Relaxed structures: P63/mmc Tl(0001) on Fm-3m Pb(111)

1 cell of Tl(0001) on 1 of Pb(111), with [2-1-10] along [10-1]; the film is strained by +0.3% and +0.3% in the plane and −0.1% along its normal. The learned potential PET-MAD placed the film on the substrate, for up to three pairs of terminations. DFT then relaxed up to 6 Å on each side of the interface, with the rest of the substrate held and the rest of the film rigid, and the same atoms of each slab alone.

The interface (Pb5Tl5), relaxed in r2SCAN+rVV10:
10
Lattice="3.5091 0 0 -1.7545 3.0389 0 0 0 38.4" pbc="T T F"
Pb 0.012 2.028 6.521
Pb 0.001 0.002 9.277
Pb 1.754 1.013 12.201
Pb -0.032 2.052 15.076
Pb 0.013 0.009 17.926
Tl 1.788 1.026 20.745
Tl 0.104 2.046 23.522
Tl 1.813 1.057 26.265
Tl 0.057 2.066 29.016
Tl 1.811 1.055 31.819

The slab of Fm-3m Pb(111) alone (Pb5), relaxed in r2SCAN+rVV10:
5
Lattice="3.5091 0 0 -1.7545 3.0389 0 0 0 25.6" pbc="T T F"
Pb 0.012 2.028 7.131
Pb 0.001 0.002 9.887
Pb 1.754 1.013 12.811
Pb -0.057 2.054 15.681
Pb 3.395 0.06 18.356

The strained slab of P63/mmc Tl(0001) alone (Tl5), relaxed in r2SCAN+rVV10:
5
Lattice="3.5091 0 0 -1.7545 3.0389 0 0 0 25.6" pbc="T T F"
Tl 1.851 1.033 7.325
Tl 0.081 2.055 10.101
Tl 1.825 1.049 12.8
Tl 0.07 2.058 15.551
Tl 1.824 1.047 18.353
